Relaxed point defects in Sb3TeBr7 (P3m1)

Each is one defect in a periodic cell, named by the atoms that it adds and removes. Nearby atoms may have rearranged, and its site needn't be the most stable one. Unless it was free, the lattice is the bulk crystal's, which may come from another functional.

One Br vacancy (Br34Sb15Te5, charge -1), loosely relaxed in r2SCAN+rVV10:
54
Lattice="4.0555 -7.0243 6.4765 12.1665 7.0243 0 4.0555 7.0243 12.953" pbc="T T T"
Br 6.075 3.465 1.6
Te 12.14 6.985 1.78
Br 8.069 4.666 4.649
Br 4.073 -2.296 4.655
Br 2.027 1.146 4.782
Br 8.114 -2.237 4.897
Br 10.048 1.091 4.882
Br 12.265 4.647 4.879
Sb 6.231 -0.646 6.427
Sb 7.753 1.966 6.412
Sb 14.247 5.899 6.445
Sb 10.128 -1.172 6.463
Sb 6.095 5.791 6.457
Sb 4.183 -4.639 6.571
Sb 10.23 5.703 6.556
Br 12.222 0.02 8.042
Br 4.059 0.224 8
Br 5.956 3.426 8.024
Br 6.025 -3.687 8.132
Br 10.334 3.637 8.119
Br 14.288 3.585 8.076
Br 8.115 6.903 8.057
Br 14.178 10.589 8.076
Te 12.184 7.097 8.241
Te 8.139 0.007 8.417
Br 16.162 4.829 11.045
Br 8.097 4.654 11.054
Br 8.099 -2.381 11.315
Br 14.232 1.234 11.29
Br 4.076 4.685 11.31
Br 12.188 4.725 11.311
Br 10.121 8.169 11.343
Br 10.188 1.119 11.365
Br 6.097 1.203 11.373
Br 14.206 8.215 11.359
Sb 16.166 2.283 12.843
Sb 6.055 5.859 12.917
Sb 10.161 5.867 12.932
Sb 14.183 5.876 12.932
Sb 6.133 -1.184 12.995
Sb 8.125 2.282 12.968
Sb 12.174 9.334 13.01
Br 6.114 3.498 14.527
Br 10.156 3.508 14.548
Br 14.185 3.493 14.465
Br 8.116 6.986 14.52
Br 16.234 6.993 14.538
Br 14.143 10.484 14.573
Te 8.121 -0.013 14.772
Te 12.122 7.026 14.777
Br 16.066 4.712 17.544
Br 10.18 1.161 17.819
Br 18.193 8.125 17.807
Sb 18.267 5.936 19.373

One Te vacancy (Br35Sb15Te4, charge +2), loosely relaxed in r2SCAN+rVV10:
54
Lattice="4.0555 -7.0243 6.4765 12.1665 7.0243 0 4.0555 7.0243 12.953" pbc="T T T"
Sb 10.14 5.868 0.141
Br 5.964 3.45 1.489
Br 8.145 4.639 4.599
Br 4.055 -3.018 4.748
Br 1.955 1.229 4.732
Br 10.087 1.171 4.839
Br 6.068 1.273 4.847
Br 12.229 4.777 4.779
Br 14.171 1.149 5.028
Sb 9.971 -1.219 6.409
Sb 10.19 5.904 6.43
Sb 14.148 5.989 6.381
Sb 6.036 -1.008 6.451
Sb 8.15 2.364 6.451
Sb 6.093 5.843 6.462
Sb 4.038 -4.729 6.638
Br 5.998 -3.376 8.03
Br 12.019 -0.119 8.027
Br 4.085 0.123 8.043
Br 14.222 3.663 8.006
Br 8.165 7.007 8.02
Br 14.21 10.564 8.025
Br 10.114 3.54 8.069
Br 6.115 3.555 8.067
Te 8.076 -0.057 8.231
Te 12.237 7.041 8.232
Br 16.227 4.782 11.088
Br 7.534 4.99 11.243
Br 8.117 -2.356 11.35
Br 10.171 1.109 11.255
Br 6.184 1.184 11.311
Br 14.219 1.173 11.299
Br 12.248 4.637 11.33
Br 10.119 8.057 11.272
Br 14.186 8.171 11.347
Br 4.019 4.724 11.472
Sb 6.165 -1.155 12.942
Sb 8.209 2.228 12.915
Sb 16.22 2.356 12.918
Sb 10.27 5.721 12.937
Sb 12.055 9.247 12.889
Sb 14.249 5.889 12.953
Sb 6.034 5.863 13.11
Br 6.194 3.438 14.479
Br 10.284 3.45 14.536
Br 16.233 7.049 14.513
Br 14.031 10.467 14.489
Br 14.319 3.555 14.618
Br 8.186 6.805 14.586
Te 12.102 7.032 14.715
Te 8.177 0.043 14.771
Br 12.06 4.721 17.73
Br 16.731 4.983 17.71
Br 10.159 1.163 18.027

One Te vacancy (Br35Sb15Te4, charge -2), loosely relaxed in r2SCAN+rVV10:
54
Lattice="4.0555 -7.0243 6.4765 12.1665 7.0243 0 4.0555 7.0243 12.953" pbc="T T T"
Sb 10.221 5.825 0.123
Br 6.077 3.569 1.543
Br 4.1 0.153 1.64
Br 10.176 3.538 1.635
Br 1.866 1.209 4.545
Br 8.002 4.793 4.531
Br 12.185 4.662 4.722
Br 4.113 -2.401 4.788
Br 10.154 1.158 4.785
Br 6.089 1.288 4.794
Br 14.961 1.363 5.493
Sb 10.111 -1.129 6.418
Sb 7.991 2.29 6.382
Sb 10.202 5.814 6.4
Sb 6.082 -1.338 6.531
Sb 14.208 5.725 6.481
Sb 16.066 0.727 7.796
Br 14.194 10.511 7.905
Br 6.121 -3.406 8.032
Br 4.017 0.012 7.983
Br 12.16 0.054 8.017
Br 6.101 3.47 8.023
Br 10.198 3.616 7.978
Br 8.177 6.99 8.002
Br 14.069 3.784 8.137
Te 12.132 7.131 8.138
Te 8.152 0.077 8.246
Br 16.22 4.844 10.992
Br 14.186 1.194 11.15
Br 8.251 4.556 11.054
Br 8.118 -2.236 11.287
Br 12.09 4.767 11.308
Br 10.184 8.221 11.33
Br 14.141 8.269 11.282
Br 10.138 1.192 11.406
Br 6.038 1.255 11.373
Br 4.13 4.746 11.385
Sb 16.223 2.28 12.664
Sb 10.114 -1.067 12.906
Sb 14.11 5.851 12.911
Sb 6.036 6.239 12.862
Sb 12.145 9.371 12.882
Sb 6.099 -1.137 12.951
Sb 10.092 5.887 13.002
Sb 7.937 2.412 13.078
Br 14.114 3.527 14.363
Br 16.203 6.958 14.547
Br 10.083 3.585 14.599
Br 6.088 3.42 14.697
Te 8.075 -0.005 14.797
Te 12.161 7.024 14.751
Br 16.019 4.503 17.431
Br 10.415 1.106 17.668
Br 12.164 4.651 17.806

One Te vacancy (Br35Sb15Te4, charge +1, atomic moments summing to 0.5 μB), loosely relaxed in r2SCAN+rVV10:
54
Lattice="4.0555 -7.0243 6.4765 12.1665 7.0243 0 4.0555 7.0243 12.953" pbc="T T T"
Sb 10.276 5.929 0.119
Br 6.087 3.522 1.551
Br 8.103 4.669 4.585
Br 4.071 -2.866 4.747
Br 1.989 1.147 4.769
Br 6.078 1.172 4.849
Br 10.14 1.184 4.843
Br 12.182 4.722 4.795
Br 14.215 1.142 4.939
Sb 8.108 2.329 6.438
Sb 10.175 5.882 6.421
Sb 14.148 5.881 6.435
Sb 12.186 9.329 6.411
Sb 6.134 -1.156 6.464
Sb 10.105 -1.142 6.461
Sb 4.04 -4.841 6.605
Br 6.069 -3.493 8.037
Br 4.083 -0.016 8.022
Br 12.137 -0.018 8.04
Br 6.103 3.54 8.024
Br 14.188 3.552 8.025
Br 8.141 7.026 8.011
Br 14.211 10.529 8.01
Br 10.088 3.546 8.054
Te 12.203 7.015 8.238
Te 8.11 -0.029 8.257
Br 16.219 4.733 11.071
Br 7.674 4.923 11.235
Br 8.116 -2.33 11.325
Br 6.107 1.179 11.338
Br 10.119 1.194 11.312
Br 14.242 1.158 11.261
Br 12.156 4.687 11.336
Br 10.14 8.186 11.324
Br 14.199 8.189 11.336
Br 4.042 4.713 11.408
Sb 6.123 -1.16 12.941
Sb 10.12 -1.138 12.919
Sb 14.182 5.859 12.934
Sb 12.174 9.323 12.943
Sb 8.112 2.292 12.974
Sb 10.177 5.878 12.958
Sb 5.931 5.907 13.091
Br 6.084 3.483 14.532
Br 10.157 3.529 14.535
Br 14.276 3.53 14.546
Br 16.216 7.007 14.512
Br 14.164 10.514 14.519
Br 8.112 6.934 14.582
Te 12.14 7.048 14.743
Te 8.127 0.022 14.768
Br 16.617 4.91 17.686
Br 12.181 4.689 17.778
Br 10.108 1.135 17.923

One Te vacancy (Br35Sb15Te4, charge -1, atomic moments summing to 0.6 μB), loosely relaxed in r2SCAN+rVV10:
54
Lattice="4.0555 -7.0243 6.4765 12.1665 7.0243 0 4.0555 7.0243 12.953" pbc="T T T"
Sb 10.171 5.824 0.184
Br 6.063 3.566 1.528
Br 4.113 0.077 1.6
Br 10.175 3.572 1.683
Br 1.921 1.126 4.535
Br 7.928 4.826 4.546
Br 4.135 -2.423 4.772
Br 10.114 1.155 4.771
Br 6.083 1.281 4.775
Br 12.18 4.569 4.775
Br 14.942 1.38 5.491
Sb 12.223 9.259 6.16
Sb 10.071 -1.157 6.408
Sb 7.973 2.276 6.353
Sb 10.209 5.779 6.408
Sb 6.066 -1.347 6.525
Sb 14.213 5.665 6.471
Sb 15.971 0.826 7.814
Br 14.198 10.489 7.876
Br 6.139 -3.403 8.042
Br 4.016 -0.017 7.963
Br 12.166 0.061 8.023
Br 6.079 3.504 7.995
Br 8.175 7.027 7.958
Br 10.135 3.65 8.053
Te 12.149 7.105 8.122
Te 8.143 0.077 8.237
Br 14.076 3.745 8.189
Br 14.285 1.117 11.035
Br 16.279 4.862 10.997
Br 7.855 4.825 11.175
Br 8.089 -2.228 11.289
Br 12.073 4.737 11.277
Br 10.227 8.201 11.343
Br 14.164 8.292 11.284
Br 10.11 1.223 11.386
Br 6.058 1.265 11.404
Br 4.181 4.8 11.42
Sb 6.09 6.227 12.829
Sb 6.097 -1.149 12.929
Sb 10.122 -1.062 12.903
Sb 14.152 5.844 12.892
Sb 12.159 9.384 12.857
Sb 10.202 5.855 13.032
Sb 7.975 2.371 13.121
Br 14.159 3.498 14.298
Br 16.147 6.947 14.533
Br 6.122 3.561 14.64
Br 10.139 3.555 14.628
Te 8.055 0.036 14.828
Te 12.191 7.001 14.755
Br 16.061 4.481 17.439
Br 10.439 1.157 17.727
Br 12.186 4.634 17.797

One Sb vacancy (Br35Sb14Te5, charge -3), loosely relaxed in r2SCAN+rVV10:
54
Lattice="4.0555 -7.0243 6.4765 12.1665 7.0243 0 4.0555 7.0243 12.953" pbc="T T T"
Br 4.053 0.011 1.623
Br 5.975 3.52 1.555
Te 12.179 6.989 1.813
Br 7.965 4.675 4.577
Br 10.092 1.144 4.815
Br 2.077 1.179 4.759
Br 12.162 4.577 4.796
Br 3.874 -2.24 4.873
Br 14.093 1.176 4.89
Br 6.044 1.278 4.885
Sb 12.417 9.065 6.343
Sb 9.996 -1.248 6.409
Sb 10.519 5.731 6.385
Sb 14.188 -1.098 6.502
Sb 8.155 2.336 6.479
Sb 3.843 -4.525 6.608
Sb 5.855 -1.011 6.564
Br 14.328 10.507 8.035
Br 5.947 -3.416 8.094
Br 12.235 -0.046 8.083
Br 4.132 0.084 8.062
Br 10.247 3.413 8.065
Br 6.174 3.538 8.091
Br 14.206 3.45 8.108
Te 12.353 6.92 8.149
Br 8.013 7.039 8.076
Te 8.14 0.012 8.27
Br 8.173 4.645 11.045
Br 16.155 4.856 11.071
Br 8.035 -2.316 11.3
Br 14.314 1.079 11.29
Br 4.101 4.713 11.319
Br 12.119 4.672 11.335
Br 10.136 8.147 11.313
Br 14.144 8.287 11.314
Br 6.108 1.185 11.365
Br 10.19 1.191 11.38
Sb 6.152 -1.25 12.93
Sb 6.043 5.974 12.884
Sb 12.2 9.325 12.896
Sb 10.243 -1.069 13.009
Sb 8.055 2.322 13.019
Sb 14.184 5.76 13.023
Sb 10.154 5.873 12.96
Br 14.122 3.601 14.517
Br 14.15 10.508 14.526
Br 6.108 3.451 14.587
Br 10.091 3.556 14.62
Br 16.171 6.973 14.551
Te 8.09 -0.004 14.786
Te 12.132 7.056 14.767
Br 16.255 4.65 17.493
Br 10.192 1.119 17.815
Br 12.225 4.66 17.778

One Sb vacancy (Br35Sb14Te5, charge -2, atomic moments summing to 0.6 μB), loosely relaxed in r2SCAN+rVV10:
54
Lattice="4.0555 -7.0243 6.4765 12.1665 7.0243 0 4.0555 7.0243 12.953" pbc="T T T"
Br 6.033 3.494 1.533
Te 12.158 7.024 1.793
Br 8.154 4.753 4.63
Br 10.042 1.125 4.808
Br 2.029 1.19 4.846
Br 3.824 -2.211 4.856
Br 14.065 1.2 4.878
Br 6.008 1.259 4.88
Br 12.109 4.6 4.86
Sb 9.972 -1.252 6.394
Sb 10.417 5.689 6.406
Sb 12.417 9.171 6.387
Sb 14.159 -1.087 6.494
Sb 8.086 2.29 6.494
Sb 3.815 -4.52 6.579
Sb 5.823 -1.05 6.562
Br 10.213 3.384 8.045
Br 14.358 10.539 8.029
Br 5.931 -3.429 8.084
Br 12.199 -0.054 8.069
Br 4.116 0.047 8.133
Br 14.168 3.435 8.132
Br 6.154 3.539 8.111
Te 12.569 6.779 8.15
Br 8.035 7.085 8.121
Te 8.102 -0.017 8.273
Br 8.148 4.665 11.037
Br 16.214 4.612 11.124
Br 10.28 8.1 11.124
Br 8.1 -2.282 11.326
Br 12.149 4.631 11.345
Br 4.079 4.739 11.307
Br 14.21 8.249 11.326
Br 14.344 1.084 11.365
Br 6.093 1.197 11.359
Br 10.186 1.198 11.395
Sb 6.179 -1.199 12.929
Sb 10.158 5.872 12.899
Sb 6.019 6.008 12.857
Sb 12.23 9.328 12.856
Sb 10.248 -1.035 13.045
Sb 8.045 2.369 13.001
Sb 14.183 5.748 13.052
Br 8.131 7.088 14.483
Br 14.154 10.51 14.496
Br 6.094 3.494 14.554
Br 10.069 3.608 14.589
Br 14.107 3.583 14.567
Br 16.19 6.958 14.562
Te 12.144 7.04 14.736
Te 8.103 0.026 14.784
Br 16.24 4.652 17.502
Br 10.142 1.17 17.794
Br 12.166 4.653 17.792

One interstitial Br atom (Br36Sb15Te5, charge +1), loosely relaxed in r2SCAN+rVV10:
56
Lattice="4.0555 -7.0243 6.4765 12.1665 7.0243 0 4.0555 7.0243 12.953" pbc="T T T"
Sb 10.152 5.82 0.074
Br 6.226 3.573 1.632
Br 10.116 3.562 1.602
Br 3.979 -0.071 1.651
Te 12.134 7.044 1.848
Br 3.905 -2.305 4.608
Br 8.08 4.799 4.679
Br 6.049 1.165 4.811
Br 10.221 1.235 4.915
Br 14.215 1.306 4.923
Br 12.082 4.793 4.903
Br 1.946 1.147 4.977
Sb 6.132 -1.048 6.313
Sb 3.938 -4.72 6.477
Sb 10.146 -1.091 6.453
Sb 14.131 5.861 6.512
Sb 8.166 2.373 6.553
Sb 10.119 5.961 6.571
Sb 12.153 9.337 6.682
Br 6.842 -3.787 7.43
Br 4.099 0.081 7.938
Br 14.004 3.432 8.015
Br 12.15 -0.011 8.094
Br 6.139 3.51 8.111
Br 10.078 3.476 8.129
Te 8.085 0.006 8.245
Br 8.079 7.073 8.178
Br 14.218 10.538 8.152
Te 12.151 7.04 8.411
Br 5.309 -3.11 9.314
Br 15.811 4.739 11.082
Br 8.149 4.691 11.153
Br 8.186 -2.317 11.419
Br 6.071 1.141 11.371
Br 10.093 1.178 11.412
Br 3.998 4.633 11.387
Br 14.194 8.12 11.427
Br 10.05 8.213 11.428
Br 14.148 1.207 11.495
Br 12.1 4.688 11.479
Sb 12.125 9.336 12.929
Sb 6.117 -1.156 12.991
Sb 10.123 -1.121 13.028
Sb 8.06 2.318 13.004
Sb 5.977 5.858 12.98
Sb 10.092 5.86 13.034
Sb 14.069 5.894 13.137
Br 6.008 3.529 14.547
Br 10.047 3.519 14.617
Br 16.225 7.016 14.58
Br 14.17 3.525 14.705
Te 7.998 -0.02 14.804
Te 12.123 7.117 14.846
Br 16.262 4.731 17.575
Br 12.244 4.847 17.639
Br 9.907 1.095 17.719

One interstitial Br atom (Br36Sb15Te5, charge -1), relaxed in r2SCAN+rVV10:
56
Lattice="4.0555 -7.0243 6.4765 12.1665 7.0243 0 4.0555 7.0243 12.953" pbc="T T T"
Br 3.812 0.002 1.62
Br 6.202 3.77 1.582
Te 11.957 6.59 1.888
Br 8.207 4.921 4.546
Br 3.866 -2.591 4.768
Br 10.18 1.338 4.75
Br 6.116 1.662 4.77
Br 14.241 1.105 4.982
Br 12.219 4.626 5.019
Br 2.529 0.761 5.337
Sb 6.257 -1.219 6.08
Sb 10.172 -0.972 6.19
Sb 8.018 2.447 6.417
Sb 14.299 5.602 6.636
Sb 10.19 5.789 6.646
Sb 12.164 9.251 6.563
Br 6.941 -3.473 7.056
Sb 16.154 2.239 7.441
Br 12.102 0.013 7.906
Te 8.073 0.042 8.021
Br 6.047 3.484 8.021
Br 4.438 -0.667 8.14
Br 8.015 6.959 8.066
Br 14.182 10.55 8.099
Br 10.189 3.55 8.257
Br 13.879 3.084 8.424
Te 12.188 7.061 8.388
Br 5.183 -4.374 9.665
Br 7.949 4.631 11.07
Br 8.028 -2.227 11.212
Br 3.976 4.56 11.239
Br 15.773 4.966 11.236
Br 10.163 1.169 11.33
Br 6.09 1.172 11.352
Br 12.085 4.844 11.444
Br 9.834 8.249 11.407
Br 14.161 8.151 11.401
Br 14.204 1.087 11.474
Sb 10.101 -1.101 12.828
Sb 5.933 5.816 12.822
Sb 6.081 -1.102 12.955
Sb 9.989 6.049 13.005
Sb 14.086 6.008 13.015
Sb 12.027 9.471 12.991
Sb 8.062 2.373 13.067
Br 14.306 3.358 14.489
Br 16.259 7.136 14.488
Br 14.086 10.358 14.508
Br 6.097 3.32 14.627
Br 10.045 3.561 14.63
Te 8.095 -0.047 14.747
Te 11.854 7.309 14.794
Br 12.397 4.986 17.225
Br 16.151 4.838 17.295
Br 9.943 0.919 17.817
Sb 18.178 5.852 19.223

One interstitial Te atom (Br35Sb15Te6, charge -2), loosely relaxed in r2SCAN+rVV10:
56
Lattice="4.0555 -7.0243 6.4765 12.1665 7.0243 0 4.0555 7.0243 12.953" pbc="T T T"
Br 6.249 3.609 1.613
Te 12.146 7.159 1.741
Br 4.123 -2.248 4.459
Br 8.174 4.7 4.631
Br 12.014 4.795 4.623
Br 1.755 1.454 4.68
Br 6.173 1.364 4.756
Br 10.141 1.237 4.891
Sb 10.118 -1.138 6.409
Sb 7.971 2.265 6.423
Sb 10.362 5.711 6.417
Sb 3.794 -4.526 6.523
Sb 12.156 9.233 6.54
Sb 6.183 -1.502 6.568
Sb 14.536 6.047 6.634
Br 6.965 -3.886 7.319
Br 13.508 3.025 7.282
Br 3.958 0.914 7.49
Br 8.05 7.086 8.018
Br 12.277 -0.104 8.112
Br 6.129 3.586 8.093
Br 10.226 3.569 8.06
Br 14.165 10.713 8.224
Te 8.08 -0.062 8.29
Te 12.313 6.885 8.336
Te 4.137 -2.387 8.406
Br 8.072 4.651 11.055
Br 6.089 1.177 11.347
Br 10.188 1.184 11.32
Br 4.082 4.603 11.319
Br 10.101 8.14 11.316
Br 7.919 -2.328 11.421
Br 14.245 1.287 11.396
Br 12.153 4.673 11.4
Br 14.226 8.097 11.427
Br 16.069 4.725 11.511
Sb 6.008 5.937 12.83
Sb 10.137 5.91 12.891
Sb 10.225 -1.015 12.97
Sb 8.044 2.349 13.033
Sb 12.279 9.31 13.028
Sb 6.17 -1.14 13.092
Sb 14.084 5.826 13.271
Br 8.078 7.007 14.498
Br 6.092 3.326 14.607
Br 10.095 3.499 14.556
Br 14.208 10.331 14.585
Br 14.056 3.487 14.691
Br 16.061 7.004 14.726
Te 8.207 0.02 14.811
Te 11.97 7.08 14.866
Br 10.182 0.903 17.645
Br 16.221 4.653 17.587
Br 12.443 4.827 17.58
Br 18.166 7.826 17.591
Sb 18.269 5.89 19.388

One interstitial Te atom (Br35Sb15Te6, charge -1, atomic moments summing to 0.7 μB), relaxed in r2SCAN+rVV10:
56
Lattice="4.0555 -7.0243 6.4765 12.1665 7.0243 0 4.0555 7.0243 12.953" pbc="T T T"
Br 6.349 3.595 1.66
Te 12.148 7.114 1.776
Br 4.092 -2.279 4.516
Br 8.217 4.678 4.635
Br 12.104 4.822 4.738
Br 13.85 8.477 4.748
Br 6.264 1.201 4.75
Br 10.232 1.195 4.914
Sb 10.217 -1.148 6.428
Sb 8.039 2.246 6.434
Sb 6.393 -1.574 6.454
Sb 10.361 5.709 6.453
Sb 3.752 -4.525 6.632
Sb 12.059 9.265 6.561
Sb 14.63 6.148 6.709
Br 7.072 -3.932 7.359
Br 4.02 1.016 7.519
Br 13.541 3.071 7.546
Br 7.967 7.039 8.033
Br 12.201 -0.127 8.075
Br 10.192 3.546 8.114
Br 6.193 3.566 8.072
Br 14.06 10.706 8.145
Te 8.139 -0.097 8.26
Te 4.34 -2.312 8.424
Te 12.303 6.983 8.354
Br 8.121 4.719 11.067
Br 7.912 -2.364 11.33
Br 6.056 1.168 11.28
Br 10.161 1.166 11.301
Br 4.061 4.609 11.307
Br 15.76 4.684 11.251
Br 14.143 1.22 11.442
Br 12.106 4.707 11.446
Br 10.082 8.139 11.354
Br 14.243 8.042 11.455
Sb 6.003 5.976 12.82
Sb 6.106 -1.161 12.919
Sb 10.208 -1.04 12.908
Sb 10.103 5.92 12.928
Sb 8.009 2.353 13.014
Sb 12.298 9.327 13.003
Sb 14.082 5.811 13.274
Br 8.036 6.989 14.544
Br 14.245 10.414 14.53
Br 6.068 3.391 14.555
Br 10.021 3.449 14.564
Te 8.077 -0.05 14.704
Br 16.094 7.012 14.671
Br 14.007 3.518 14.783
Te 12.029 7.114 14.865
Br 16.271 4.68 17.543
Br 12.404 4.752 17.519
Br 10.027 0.96 17.621
Br 18.228 7.971 17.645
Sb 18.311 5.897 19.341

One interstitial Sb atom (Br35Sb16Te5, charge +3), loosely relaxed in r2SCAN+rVV10:
56
Lattice="4.0555 -7.0243 6.4765 12.1665 7.0243 0 4.0555 7.0243 12.953" pbc="T T T"
Br 6.083 3.428 1.623
Br 10.179 3.453 1.722
Te 12.173 7.103 1.809
Br 4.036 -2.323 4.575
Br 8.17 4.669 4.578
Br 8.158 -2.322 4.868
Br 10.139 1.108 4.871
Br 14.132 1.131 4.863
Br 1.992 1.208 4.855
Br 6.066 1.2 4.859
Br 12.174 4.669 4.858
Sb 10.051 -1.147 6.421
Sb 12.143 9.27 6.403
Sb 4.074 -4.61 6.539
Sb 6.074 -1.069 6.463
Sb 14.111 -0.94 6.509
Sb 8.125 2.305 6.467
Sb 6.153 5.838 6.52
Sb 10.224 5.792 6.468
Sb 14.169 5.89 6.461
Br 4.061 0.011 8.035
Br 10.16 3.496 8.038
Br 14.247 3.527 8.044
Br 6.122 3.57 8.044
Br 8.088 6.973 8.047
Br 6.028 -3.494 8.055
Br 12.229 0.05 8.091
Br 14.248 10.578 8.073
Te 8.069 0.024 8.295
Te 12.18 6.999 8.294
Br 16.199 4.629 11.108
Br 8.168 4.702 11.091
Br 6.033 1.223 11.223
Br 4.06 4.636 11.238
Br 14.236 8.238 11.23
Br 8.051 -2.401 11.321
Br 14.231 1.186 11.337
Br 10.134 1.268 11.326
Br 12.173 4.662 11.354
Br 10.137 8.224 11.355
Sb 6.238 -1.361 12.949
Sb 8.281 2.284 12.934
Sb 10.137 5.855 12.945
Sb 16.212 9.365 12.944
Sb 14.068 5.709 12.992
Sb 6.113 6.044 12.955
Sb 11.979 9.335 13.013
Br 10.116 3.493 14.538
Br 8.085 7.023 14.542
Br 14.127 3.555 14.551
Br 16.204 7.065 14.647
Te 8.178 -0.039 14.744
Br 6.013 3.461 14.672
Te 12.113 7 14.777
Br 16.146 4.73 17.581
Br 10.219 1.131 17.822

One interstitial Sb atom (Br35Sb16Te5, charge +2, atomic moments summing to 0.5 μB), loosely relaxed in r2SCAN+rVV10:
56
Lattice="4.0555 -7.0243 6.4765 12.1665 7.0243 0 4.0555 7.0243 12.953" pbc="T T T"
Br 4.056 0.058 1.592
Br 6.009 3.457 1.607
Br 10.128 3.518 1.646
Te 12.164 7.122 1.793
Br 4.048 -2.281 4.564
Br 8.181 4.663 4.563
Br 12.184 4.682 4.846
Br 8.143 -2.313 4.871
Br 10.131 1.119 4.865
Br 1.99 1.198 4.857
Br 6.074 1.203 4.862
Br 14.129 1.22 4.857
Sb 10.054 -1.152 6.444
Sb 12.14 9.274 6.441
Sb 4.072 -4.598 6.508
Sb 6.082 -1.075 6.47
Sb 14.116 -0.92 6.487
Sb 8.13 2.307 6.469
Sb 6.158 5.833 6.507
Sb 10.219 5.802 6.467
Sb 14.171 5.892 6.463
Br 4.058 0.011 8.049
Br 10.158 3.491 8.044
Br 6.032 -3.476 8.06
Br 12.19 0.08 8.076
Br 6.131 3.549 8.057
Br 14.24 3.539 8.053
Br 8.114 6.97 8.052
Br 14.258 10.502 8.075
Te 8.075 0.03 8.302
Te 12.175 6.981 8.301
Br 16.216 4.62 11.122
Br 8.118 4.676 11.097
Br 8.115 -2.435 11.335
Br 6.062 1.177 11.281
Br 10.214 1.222 11.34
Br 14.227 1.168 11.342
Br 4.055 4.7 11.28
Br 14.162 8.174 11.301
Br 12.107 4.602 11.36
Br 10.071 8.193 11.35
Sb 8.307 2.271 12.942
Sb 6.117 6.083 12.94
Sb 16.215 9.365 12.933
Sb 6.254 -1.371 12.962
Sb 14.046 5.679 12.995
Sb 10.121 5.847 12.953
Sb 11.957 9.321 13.002
Br 6.112 3.538 14.583
Br 10.168 3.499 14.551
Br 14.101 3.453 14.551
Br 16.215 6.994 14.584
Te 8.192 -0.049 14.754
Te 12.114 6.996 14.773
Br 16.145 4.73 17.581
Br 10.228 1.241 17.82

Br in place of one Te atom (Br36Sb15Te4, charge +1), relaxed in r2SCAN+rVV10:
55
Lattice="4.0555 -7.0243 6.4765 12.1665 7.0243 0 4.0555 7.0243 12.953" pbc="T T T"
Br 6.065 3.505 1.571
Br 12.157 7.02 1.788
Br 4.056 -2.69 4.629
Br 8.135 4.665 4.603
Br 8.081 -2.322 4.838
Br 1.988 1.195 4.823
Br 6.082 1.217 4.858
Br 10.117 1.181 4.87
Br 14.197 1.16 4.916
Br 12.179 4.721 4.857
Sb 4.05 -4.648 6.469
Sb 10.057 -1.159 6.479
Sb 6.1 -1.103 6.482
Sb 8.114 2.347 6.464
Sb 10.17 5.886 6.465
Sb 14.138 5.919 6.464
Sb 12.163 9.342 6.459
Br 6.074 -3.444 8.043
Br 12.098 -0.035 8.049
Br 6.078 3.529 8.048
Br 14.194 3.579 8.036
Br 8.114 7.029 8.031
Br 14.21 10.548 8.035
Br 4.079 0.024 8.066
Br 10.087 3.539 8.097
Te 8.092 -0.02 8.276
Te 12.196 7.027 8.284
Br 16.212 4.716 11.082
Br 7.812 4.859 11.11
Br 8.105 -2.35 11.34
Br 10.149 1.137 11.297
Br 6.126 1.172 11.324
Br 14.208 1.164 11.333
Br 12.196 4.662 11.335
Br 10.134 8.159 11.327
Br 4.039 4.717 11.373
Br 14.191 8.178 11.351
Sb 6.129 -1.173 12.943
Sb 10.128 -1.164 12.937
Sb 8.134 2.261 12.943
Sb 6.11 5.843 12.941
Sb 14.203 5.862 12.947
Sb 10.219 5.826 12.962
Sb 12.136 9.292 12.957
Br 6.121 3.455 14.49
Br 10.195 3.497 14.525
Br 16.221 7.022 14.513
Br 14.143 10.492 14.518
Br 14.255 3.537 14.589
Br 8.159 6.931 14.565
Te 8.132 0.019 14.761
Te 12.144 7.028 14.762
Br 16.501 4.847 17.598
Br 10.15 1.17 17.883
Sb 18.218 5.837 19.423

Br in place of one Sb atom (Br36Sb14Te5, charge +4), relaxed in r2SCAN+rVV10:
55
Lattice="4.0555 -7.0243 6.4765 12.1665 7.0243 0 4.0555 7.0243 12.953" pbc="T T T"
Br 6.164 3.3 1.368
Te 11.79 7.259 1.969
Br 4.006 -2.423 4.536
Br 5.871 1.083 4.631
Br 12.198 4.487 4.651
Br 8.607 5.012 4.699
Br 9.919 1.158 4.864
Br 2.156 1.066 5.111
Sb 6.032 -1.258 5.975
Sb 4.231 -4.687 6.172
Sb 10.019 -1.04 6.305
Sb 10.593 5.537 6.254
Sb 14.155 -1.079 6.404
Sb 7.747 2.43 6.503
Sb 12.598 9.267 6.506
Br 6.088 -3.555 7.8
Br 13.93 5.536 7.829
Br 11.755 -0.06 8.002
Br 9.804 3.274 8.027
Br 8.09 7.126 8.04
Br 5.949 3.746 8.05
Br 14.437 10.781 8.075
Te 7.516 0.225 8.383
Br 4.986 0.231 8.459
Br 14.439 2.352 8.503
Te 12.318 7.043 9.064
Br 14.148 8.072 10.503
Br 7.639 4.961 11.094
Br 10.275 8.193 11.078
Br 8.059 -2.202 11.227
Br 16.33 4.281 11.154
Br 9.995 1.339 11.268
Br 12.314 4.324 11.449
Br 3.884 4.797 11.431
Br 6.039 1.475 11.5
Br 14.466 1.013 11.708
Sb 10.413 5.623 12.835
Sb 6.248 -1.155 12.861
Sb 8.096 2.392 12.926
Sb 12.155 9.358 12.909
Sb 10.258 -0.873 13.036
Sb 6.2 5.948 13.002
Sb 14.35 5.747 13.065
Br 8.215 6.976 14.363
Br 6.037 3.753 14.53
Br 16.153 7.074 14.524
Br 14.124 10.509 14.472
Br 10.298 3.6 14.553
Br 14.277 3.693 14.593
Te 12.192 7.024 14.612
Te 8.129 0.117 14.736
Br 11.995 4.689 17.505
Br 10.182 1.293 17.648
Br 15.751 4.983 17.558
Br 18.21 8.139 17.703
